Computed properties of Ag3CuF8 (R-3m)

The starting structure is a guess, made by putting other elements into another crystal's structure, and relaxing or resizing it with learned potentials.

Structure relaxed by r2SCAN in the program VASP. Relaxed separately: PBEsol (VASP), the machine-learned potential PET-MAD-S 1.6 and N12 (VASP).

Computing times, on virtual CPUs of a shared Intel Xeon server
Method | k-points | One run
r2SCAN (VASP) | 5×5×5 | not given
r2SCAN (GPAW) | 5×5×5 | 7.7 min on 8 CPUs
PBEsol (VASP) | 5×5×5 | not given
N12 (VASP) | 5×5×5 | not given
rSCAN (GPAW) | 5×5×5 | 5 min on 2 CPUs
PET-MAD-S 1.6 | n/a | under 1 s on 1 CPU
PBEsol+DMFT (w2dynamics) | 6×6×6 | not given
One run is the wall time to compute the 12-atom cell from scratch, at fixed geometry with those k-points, plus any analysis of its bands, orbitals and charges, which differs between methods. DMFT's k-points and times are for primitive cells, which can have fewer atoms, and one run covers its bands and all the iterations of its loop.

N12 is a nonseparable gradient functional of the Minnesota family, fitted to molecules and solids.

Method | Formation energy (eV/atom) | Volume per atom (Å³) | Bulk modulus (GPa) | Highest TO phonon at Γ (cm⁻¹)
r2SCAN | −1.439 | 12.58 | n/a | n/a
PBEsol | −1.216 | 12.49 | n/a | n/a
PET-MAD-S 1.6 | −1.431 | 12.64 | 99 | 494
N12 | −1.254 | 12.51 | n/a | n/a

It has no band gap in r2SCAN. Local-orbital vdW-DF2 in the program SIESTA disagrees on the volume per atom, giving 13.71 Å³. The hybrid HSE06 in the program VASP has no result, as it failed a test of convergence. Dynamical mean-field theory (PBEsol+DMFT in w2dynamics; U = 9.4 eV and J = 0.98 eV on Cu d; a static U of 12 eV on F p) describes the paramagnet at 600 K. Such results depend on U and J, and some true Mott insulators stay metals. The paramagnet is a semimetal, or has a gap too narrow to survive at this temperature. It has unscreened d moments of up to 0.8 μB.

At 0 K, local-orbital vdW-DF2 in the program SIESTA finds no imaginary vibration at the zone centre.

The crystal is trigonal (R-3m). Its primitive cell in POSCAR format:
Ag3CuF8
1.0
3.7206 2.1481 3.1491
-3.7206 2.1481 3.1491
0 -4.2962 3.1491
F Cu Ag
8 1 3
Direct
0.1411 0.1411 0.1411
0.8589 0.8589 0.8589
0.7399 0.3706 0.7399
0.2601 0.6294 0.2601
0.7399 0.7399 0.3706
0.2601 0.2601 0.6294
0.3706 0.7399 0.7399
0.6294 0.2601 0.2601
0.5 0.5 0.5
0 0 0.5
0.5 0 0
0 0.5 0

Cu has 6 F at 1.93 Å; Ag has 8 F at 2.12 to 2.71 Å.